Relaxed structures: amorphous As30Ge30Se40

A learned potential made each cell by melting and quenching, and DFT then relaxed it at 0 K.

A cell of the glass, with its volume free (As30Ge30Se40), relaxed in r2SCAN+rVV10:
100
Lattice="14.0658 0 0 0 14.0658 0 0 0 14.0658" pbc="T T T"
Ge 3.942 6.221 0.196
Ge 11.899 11.334 0.238
As 9.221 3.135 0.31
Se 1.644 6.921 0.363
Ge 7.176 11.592 0.441
As 9.968 0.745 0.537
Ge 7.637 14.054 0.576
Ge 2.645 2.821 0.712
As 5.574 8.039 0.865
Ge 8.786 9.635 0.906
As 0.202 3.061 1.007
Ge 0.94 13.709 1.154
Se 13.36 9.457 1.288
Ge 4.593 13.62 1.285
Se 3.938 9.702 1.449
Se 11.026 3.969 1.664
Se 4.107 4.395 1.749
Se 10.354 7.327 2.18
Se 2.754 0.899 2.338
Se 10.278 11.185 2.307
As 5.414 11.437 2.259
Se 6.331 0.832 2.38
Se 7.178 5.886 2.39
Se 13.22 13.217 2.586
Ge 11.607 9.233 2.863
Ge 7.541 3.577 3.142
Se 0.996 7.142 3.746
Se 7.445 9.4 3.707
As 8.53 7.15 3.843
Ge 10.675 1.223 3.876
Ge 9.941 3.64 3.87
Ge 13.612 3.917 3.937
Se 1.311 10.972 4.505
Ge 0.254 0.001 4.678
Se 4.517 6.485 4.847
Se 1.787 3.553 4.917
Se 6.197 3.014 5.097
Se 11.46 5.291 5.056
Se 12.711 1.902 5.167
Ge 0.391 8.921 5.21
Se 12.063 9.122 5.168
Ge 2.299 5.851 5.256
Ge 3.635 10.501 5.303
As 6.883 13.777 5.934
As 6.543 9.482 5.969
Se 12.699 12.535 6.03
Se 9.238 0.869 6.071
Se 4.128 12.923 6.107
Ge 5.452 4.832 6.493
As 7.83 6 6.944
As 8.48 8.377 6.997
Ge 7.429 11.566 6.992
Ge 10.278 5.511 7.099
Ge 10.684 13.407 7.16
Se 1.502 6.157 7.493
As 0.97 8.469 7.61
Se 3.038 9.678 7.609
Se 1.175 0.955 7.742
Se 9.701 11.346 7.741
Ge 13.677 13.314 8.148
Ge 3.096 13.678 8.178
Se 11.33 7.334 8.294
Ge 6.433 0.08 8.365
Se 10.397 3.847 8.747
Se 4.512 1.389 8.906
As 5.497 7.419 8.884
As 6.025 11.812 9.039
Se 11.745 0.242 9.08
As 0.306 11.271 9.321
Se 8.311 1.085 9.375
As 7.448 5.988 9.409
As 7.69 8.455 9.364
As 2.689 11.788 9.819
As 13.41 4.18 9.968
Ge 11.489 5.685 10.001
As 7.64 11.524 10.856
Ge 4.826 7.618 11.234
Se 2.695 8.73 11.185
Se 13.452 12.07 11.409
Ge 8.001 13.912 11.38
As 1.144 4.686 11.608
Se 13.213 8.173 11.566
As 1.212 1.269 11.772
As 12.34 2.903 11.823
Ge 1.594 12.918 11.818
Se 10.067 5.938 11.944
As 9.917 3.518 11.996
Se 4.568 5.424 12.108
Ge 1.201 7.114 12.074
Se 10.214 13.889 12.384
As 3.37 2.12 12.527
As 5.82 11.011 12.494
As 6.521 8.632 12.694
As 6.688 1.303 12.803
As 4.61 0.015 12.869
Se 10.357 9.711 12.981
As 13.412 4.611 13.297
As 13.78 1.086 13.73
Ge 11.896 7.731 13.663
Se 2.039 11.963 14.022

A cell of the glass, with its volume free (As30Ge30Se40), relaxed in r2SCAN+rVV10:
100
Lattice="13.984 0 0 0 13.984 0 0 0 13.984" pbc="T T T"
As 6.246 0.52 0.34
Ge 11.089 9.917 0.312
Ge 8.782 6.744 0.353
As 12.471 6.743 0.351
Se 0.858 11.821 0.629
Ge 2.368 7.234 0.74
Ge 9.177 11.336 0.814
Ge 6.777 8.243 0.937
Se 8.359 2.876 0.999
Se 13.244 1.446 1.253
Se 1.276 4.663 1.391
As 4.864 7.037 1.877
Se 10.014 13.208 1.911
As 3.458 9.144 2.035
Se 4.556 3.095 2.215
Ge 13.532 13.156 2.249
As 11.325 4.544 2.318
Ge 7.628 10.123 2.327
As 1.108 2.359 2.435
Ge 6.972 4.473 2.538
Se 11.82 9.564 2.5
Se 9.47 6.143 2.61
As 5.349 0.797 2.658
Se 5.861 11.706 2.703
Se 1.514 8.086 3.114
As 7.711 1.311 3.507
Se 10.806 2.485 3.525
Ge 11.534 11.98 3.491
Se 1.334 13.645 3.832
Se 5.736 6.661 4.038
As 12.592 5.729 4.06
Ge 0.225 3.806 4.363
Se 8.722 9.509 4.353
Se 7.201 3.297 4.707
Se 2.452 4.607 5.027
Ge 6.231 12.05 5.043
Ge 2.335 6.97 5.174
As 4.319 8.428 5.296
Ge 8.076 13.697 5.398
As 10.757 5.235 5.618
Se 4.437 13.511 5.598
Ge 13.727 13.767 5.72
Se 13.123 9.008 5.791
Se 10.211 13.049 5.799
As 10.969 2.806 5.889
Ge 6.949 9.871 5.973
Se 13.367 2.471 6.226
As 6.123 7.678 6.811
Ge 0.785 7.693 6.941
As 11.184 8.682 7.148
Se 3.323 10.399 7.106
Se 1.568 13.86 7.405
Ge 11.619 6.305 7.649
As 7.353 0.824 7.674
Se 7.961 11.016 7.797
As 4.997 13.861 7.934
Se 13.908 5.778 8.039
Se 4.117 2.132 8.184
As 7.236 4.831 8.237
Ge 1.613 9.523 8.36
Se 12.031 0.222 8.536
As 13.583 10.967 8.62
Ge 6.282 2.686 8.97
As 9.401 3.948 9.047
As 5.296 8.107 9.063
As 8.834 7.623 9.175
Ge 0.327 0.407 9.336
As 12.043 9.225 9.441
Ge 6.761 10.029 9.624
As 10.55 5.966 9.833
As 10.273 10.937 9.828
As 8.194 13.776 9.797
Se 0.601 2.632 10.15
As 6.907 6.438 10.106
Ge 10.581 0.295 10.408
Se 5.266 11.683 10.464
Se 2.132 9.273 10.777
As 8.714 9.343 11.029
Ge 0.38 11.057 10.953
Se 1.494 13.15 11.028
As 7.028 1.576 11.083
Ge 0.382 7.257 11.144
Ge 8.887 3.186 11.327
Se 11.207 12.285 11.665
Se 2.305 5.798 11.794
Se 10.867 2.025 12
Se 3.457 2.272 12.02
As 1.085 1.987 12.427
Se 12.644 5.127 12.562
Ge 5.845 11.415 12.734
Se 5.76 4.574 12.757
Se 8.121 12.072 12.765
Ge 0.894 4.349 13.048
Se 5.523 9.059 13.017
As 10.632 7.825 13.051
Ge 13.277 10.702 13.24
Ge 8.099 4.515 13.296
Se 0.223 8.363 13.553
Se 4.412 12.963 13.791
Ge 4.961 2.587 13.86

A cell of the glass, with its volume free (As30Ge30Se40), relaxed in r2SCAN+rVV10:
100
Lattice="14.0253 0 0 0 14.0253 0 0 0 14.0253" pbc="T T T"
As 1.402 12.719 0.256
As 13.185 10.138 0.387
Ge 6.814 10.825 0.368
Se 9.575 2.424 0.455
Ge 10.985 4.486 0.768
Ge 13.129 13.661 0.783
Se 4.591 11.307 1.017
As 6.235 4.57 1.155
Ge 6.388 7.125 1.319
As 11.207 8.928 1.373
Ge 10.365 11.218 1.419
Se 13.474 6.194 1.512
Se 4.015 1.191 1.654
Se 13.7 1.796 1.666
Se 2.331 4.205 1.756
As 7.79 13.545 1.754
Se 0.936 9.77 1.943
Se 4.16 7.714 2.007
Ge 5.31 13.256 2.202
Se 8.126 11.139 2.486
Se 11.814 12.719 2.572
Ge 4.337 3.976 3.145
Ge 7.684 4.125 3.131
Se 7.889 7.601 3.142
Ge 13.925 7.931 3.062
Ge 10.172 4.295 3.222
As 10.839 1.93 3.419
Ge 1.276 2.802 3.375
Se 6.996 1.835 3.659
As 11.696 8.57 3.765
As 4.153 6.428 3.979
As 5.431 10.112 4.55
Se 2.448 12.528 4.604
Ge 4.834 12.5 4.55
As 3.263 2.128 4.735
Se 13.723 4.117 4.651
Ge 9.007 1.388 4.887
As 12.668 10.593 4.876
As 6.359 7.097 4.962
Se 1.202 7.465 4.981
Se 9.465 13.063 5.006
Ge 12.3 2.322 5.297
As 6.583 4.674 5.264
Se 10.508 5.497 5.332
Se 13.466 0.24 5.746
As 7.265 10.055 6.217
As 0.211 9.248 6.255
Ge 2.131 10.845 6.299
Se 5.829 13.795 6.321
As 4.016 9.274 6.411
As 10.707 10.353 6.421
Ge 7.755 12.408 6.523
Ge 8.658 4.566 6.564
Se 2.757 3.355 6.655
As 8.914 2.209 7.205
As 11.296 2.572 7.555
Se 11.08 8.359 7.637
Ge 12.133 0.264 7.742
Ge 1.463 1.736 8.029
As 5.538 10.458 7.989
Ge 10.919 12.144 8.114
Se 1.29 12.007 8.199
As 3.013 13.666 8.434
Se 13.434 5.91 8.507
Se 5.297 3.774 8.616
Se 8.715 5.745 8.662
Ge 13.302 8.43 8.728
Se 8.639 12.635 8.744
Se 6.35 8.551 9.213
Se 2.795 6.698 9.446
Se 13.438 0.659 9.745
Ge 3.508 4.464 10.046
Ge 6.99 4.708 9.997
Se 11.818 11.039 10.044
Se 1.726 2.986 10.147
Ge 4.591 7.774 10.586
Ge 12.856 5.672 10.752
Ge 3.093 13.066 10.8
Se 4.632 11.206 10.946
Se 11.299 3.987 11.079
As 1.396 9.714 11.131
Ge 12.817 12.877 11.148
Se 7.835 2.968 11.411
Se 12.039 7.778 11.578
As 6.027 6.159 11.777
As 1.072 12.073 11.942
As 3.617 9.437 12.235
Se 4.148 0.573 12.255
Se 4.289 4.637 12.296
Se 0.569 4.944 12.384
Ge 13.97 8.509 12.756
As 11.452 13.879 12.93
Ge 12.572 3.249 13.078
As 9.975 11.888 13.101
As 7.703 12.862 13.33
Ge 8.121 4.07 13.522
Se 7.072 8.67 13.499
Se 9.477 6.033 13.686
As 2.411 1.008 13.861
As 1.165 6.694 13.928

A cell of the glass, with its volume free (As30Ge30Se40), relaxed in r2SCAN+rVV10:
100
Lattice="14.0641 0 0 0 14.0641 0 0 0 14.0641" pbc="T T T"
Ge 7.801 3.592 0.087
Se 1.201 13.943 0.102
As 2.026 4.357 0.162
Ge 3.463 6.345 0.339
Se 5.071 13.698 0.417
Se 3.517 2.814 1.163
Se 12.602 1.596 1.434
Se 5.698 6.284 1.416
As 13.99 7.018 1.38
As 2.162 8.091 1.525
As 10.314 1.334 1.559
Ge 2.667 10.972 1.892
Se 13.439 11.15 1.922
Se 9.771 9.064 1.962
As 0.534 4.76 2.074
As 10.462 4.964 2.067
Se 4.966 10.143 2.054
Se 9.921 12.992 2.053
Ge 6.711 3.994 2.258
Se 2.889 13.531 2.866
Ge 10.855 7.206 3.055
Ge 11.814 12.239 3.301
As 13.199 7.741 3.622
As 8.613 4.61 3.662
As 0.874 10.497 3.738
Ge 4.746 6.088 3.794
As 2.721 7.607 3.815
Ge 9.478 2.246 3.871
Ge 5.183 2.824 3.883
Se 7.18 1.013 3.962
As 1.86 5.317 4.121
Se 1.05 2.361 4.288
Ge 9.462 9.601 4.257
Ge 5.687 9.725 4.295
Ge 1.028 12.873 4.392
Se 12.954 13.842 4.65
Ge 12.802 3.12 4.785
Se 7.653 11.004 4.8
As 4.336 12.975 4.827
As 13.676 5.711 5.029
Se 6.241 7.556 5.003
Se 9.857 7.471 5.233
Se 11.202 10.919 5.161
As 3.787 10.641 5.522
As 6.144 4.086 5.904
Ge 7.149 1.869 6.235
Ge 2.179 2.034 6.326
As 2.444 13.634 6.287
Se 9.444 1.708 6.876
Se 12.639 2.749 7.206
Ge 4.338 3.022 7.201
Ge 0.436 6.241 7.316
Se 2.349 7.662 7.295
Se 5.075 11.482 7.346
As 5.557 0.936 7.936
Se 1.159 10.908 8.065
As 0.62 2.108 8.214
Se 12.554 7.121 8.348
As 8.455 6.386 8.445
Ge 3.054 12.35 8.449
Se 8.767 12.379 8.432
Ge 1.311 4.38 8.743
As 7.357 9.513 8.889
Ge 8.891 0.664 8.961
Se 3.69 4.416 9.035
As 9.656 8.535 9.028
Se 6.332 7.343 9.175
As 1.755 8.932 9.322
As 7.007 2.242 9.445
Se 12.133 10.906 9.79
Se 3.965 9.71 9.968
Ge 10.271 12.256 10.286
Se 10.804 0.522 10.366
Ge 12.458 5.853 10.395
As 10.699 4.115 10.51
Se 0.459 13.768 10.461
As 8.759 5.539 10.744
Se 0.53 4.95 10.928
Se 5.869 12.552 10.923
Ge 2.763 13.022 10.959
Ge 7.254 10.546 11.175
Se 3.464 1.526 11.378
As 9.597 7.803 11.461
Ge 13.452 11.919 11.512
Ge 5.917 1.742 11.573
Se 3.543 6.904 12.139
Se 11.876 7.466 12.052
Se 9.226 11.383 12.238
Ge 4.037 9.262 12.384
Se 0.706 10.143 12.374
Se 6.045 3.899 12.534
As 6.756 13.815 12.758
Se 6.422 9.163 12.878
Ge 13.285 1.032 13.019
As 10.991 3.835 12.987
Se 12.098 12.873 13.18
As 9.389 1.899 13.274
Ge 2.663 11.341 13.261
Ge 3.22 0.991 13.757
As 9.371 5.513 13.972

A cell of the glass, with its volume free (As30Ge30Se40), relaxed in r2SCAN+rVV10:
100
Lattice="13.9003 0 0 0 13.9003 0 0 0 13.9003" pbc="T T T"
Ge 6.219 3.372 0.036
As 4.336 10.917 0.281
Ge 11.284 0.474 0.381
Ge 1.443 4.794 0.705
Se 4.958 1.329 0.785
Se 6.505 11.538 0.978
Ge 3.706 7.745 1.099
Se 9.107 9.127 1.307
Se 3.651 5.33 1.386
Se 8.963 0.064 1.664
As 1.822 11.317 1.792
Ge 8.421 5.581 1.882
Ge 12.198 6.243 1.9
As 1.564 8.752 1.891
Se 13.24 11.622 1.972
Se 7.044 3.758 2.369
Se 0.057 4.78 2.638
Ge 7.601 7.803 2.583
Se 1.745 0.609 2.708
Se 12.137 1.53 2.68
Se 5.295 8.356 2.811
Se 10.428 5.21 3.135
Se 12.69 8.366 3.131
Ge 13.606 13.567 3.268
As 9.943 1.121 3.668
Se 10.187 10.909 3.723
Se 4.357 2.414 4.069
As 2.314 8.443 4.25
Se 6.097 11.798 4.492
Ge 3.281 0.296 4.77
As 0.13 7.286 4.85
As 8.276 8.325 4.867
Ge 10.697 12.924 4.97
Ge 10.966 8.712 5.229
Ge 8.106 10.815 5.205
Se 1.622 10.576 5.253
As 1.139 3.14 5.395
Se 6.609 4.859 5.447
Se 13.002 13.196 5.519
Ge 4.534 3.739 5.997
Se 2.582 5.066 6.071
Ge 5.616 13.606 6.117
Se 10.2 3.702 6.165
Ge 6.45 7.289 6.304
Ge 0.181 9.126 6.512
Se 7.988 0.457 6.564
Se 1.884 1.229 6.599
As 9.28 12.377 6.932
As 11.793 5.309 7.109
As 13.295 3.334 7.235
Se 12.054 10.083 7.183
As 4.324 10.251 7.194
Ge 11.214 1.674 7.433
Ge 7.973 4.119 7.534
Se 8.473 6.655 7.787
Se 6.53 9.535 7.902
Se 4.856 2.634 8.129
Se 1.33 7.88 8.221
As 4.754 12.466 8.273
As 0.917 3.951 9.049
Se 1.295 11.472 9.035
As 6.992 11.709 8.979
Se 4.909 6.646 9.12
Ge 2.807 9.628 9.094
As 11.025 5.019 9.456
As 9.902 9.677 9.508
As 10.584 2.594 9.666
Ge 5.025 4.345 9.803
As 0.834 1.607 9.872
Ge 7.201 6.746 9.864
Se 9.181 13.775 10.155
As 11.975 8.509 10.277
Ge 13.586 10.457 10.494
Se 7.249 4.493 10.712
As 13.08 4.596 10.765
Ge 10.27 11.761 10.823
Se 12.482 12.539 10.792
Se 5.842 0.987 10.873
Ge 8.145 8.774 11.036
As 6.358 10.459 11.075
As 12.571 2.151 11.153
As 2.73 8.56 11.408
Se 3.369 4.362 11.503
Ge 2.33 2.206 11.791
Ge 7.788 0.247 12.088
As 3.61 12.181 12.181
As 0.898 9.768 12.54
Ge 4.156 0.664 12.572
As 11.697 8.503 12.8
Ge 7.482 11.831 12.761
As 4.691 8.773 12.924
Ge 9.287 8.032 13.115
Se 9.829 11.414 13.121
Se 0.728 6.548 13.206
As 12.252 6.089 13.257
As 1.402 12.07 13.304
Se 8.829 5.707 13.429
Se 10.564 2.731 13.545
Se 0.971 2.62 13.755
Ge 8.345 1.918 13.886

A cell of the glass, with its volume free (As30Ge30Se40), relaxed in r2SCAN+rVV10:
100
Lattice="14.0116 0 0 0 14.0116 0 0 0 14.0116" pbc="T T T"
Se 1.18 0.302 0.082
As 8.246 1.017 0.241
Ge 13.504 10.523 0.203
Se 10.409 3.893 0.387
Ge 2.306 3.971 0.368
Ge 8.042 3.519 0.496
Se 9.457 9.757 0.502
Ge 10.647 1.553 0.817
Se 13.997 4.063 0.989
Se 6.316 11.645 1.118
Ge 10.151 11.994 1.112
Se 12.492 12.199 1.608
Ge 3.007 13.375 1.616
As 4.763 1.255 1.67
Ge 6.766 13.852 1.927
Se 10.258 6.412 1.992
As 3.204 7.862 2.143
Se 5.589 8.022 2.062
Se 12.843 8.618 2.061
Ge 0.198 1.674 2.29
Ge 10.345 8.759 2.434
Se 6.974 4.32 2.471
Se 3.253 4.158 2.58
Se 11.807 1.431 2.856
As 3.08 10.159 3.082
As 1.027 4.876 3.22
Ge 8.819 5.404 3.579
As 9.892 12.632 3.577
Se 1.535 13.398 3.662
As 13.478 9.94 4.028
Ge 5.181 9.289 4.055
Ge 9.436 10.243 4.25
As 7.586 13.248 4.183
As 2.587 7.006 4.52
Se 0.605 3.087 4.82
Ge 7.038 10.815 4.757
As 5.805 5.84 4.861
As 1.676 9.304 4.924
As 4.62 1.697 4.977
Se 12.48 6.077 5.037
Se 7.885 7.054 5.015
Ge 2.166 1.127 5.13
Se 9.805 3.854 5.094
As 7.697 2.677 5.3
Ge 12.346 8.383 5.581
As 4.535 7.694 5.886
Se 10.302 9.363 6.284
Ge 0.502 6.197 6.557
As 5.92 0.245 6.712
Se 3.583 11.86 6.662
As 4.107 3.35 6.758
As 6.391 4.334 6.795
Se 9.709 13.653 6.827
Se 0.933 0.563 7.145
Se 7.198 10.61 7.171
As 8.071 1.396 7.378
Se 13.348 8.162 7.743
Ge 1.204 9.87 8.066
Ge 2.935 13.782 8.062
As 0.23 4.427 8.32
Ge 5.105 10.972 8.29
As 4.631 1.556 8.414
Se 10.663 6.519 8.482
Se 2.675 7.882 8.463
Se 12.256 11.533 8.716
As 10.529 2.779 8.948
Se 7.438 7.583 8.901
As 8.566 5.461 9.049
Ge 10.82 13.358 8.95
Ge 12.018 4.697 9.258
Se 12.248 1.187 9.404
As 4.655 5.007 9.705
Ge 4.192 9.081 9.864
As 5.379 12.81 9.937
As 0.598 6.113 10.141
Se 2.942 12.781 10.245
Se 7.185 2.3 10.251
Ge 5.663 7.168 10.42
Se 0.409 9.699 10.605
Se 9.15 13.037 10.67
Ge 13.623 12.084 10.763
Se 1.912 2.508 10.943
Ge 2.536 4.861 10.988
As 9.417 2.815 11.197
As 9.321 5.265 11.407
As 5.562 3.545 11.477
Se 12.823 5.108 11.483
Se 6.009 11.267 11.624
Ge 2.519 9.371 11.746
Se 11.862 10.905 12.214
Ge 7.232 4.958 12.577
Se 6.434 7.216 12.701
Ge 10.49 12.863 12.691
Se 11.836 0.804 12.896
Se 1.45 7.498 12.941
Ge 2.687 1.854 13.089
As 3.208 5.866 13.154
As 4.964 0.824 13.266
Ge 4.744 12.283 13.443
Se 2.741 10.944 13.533
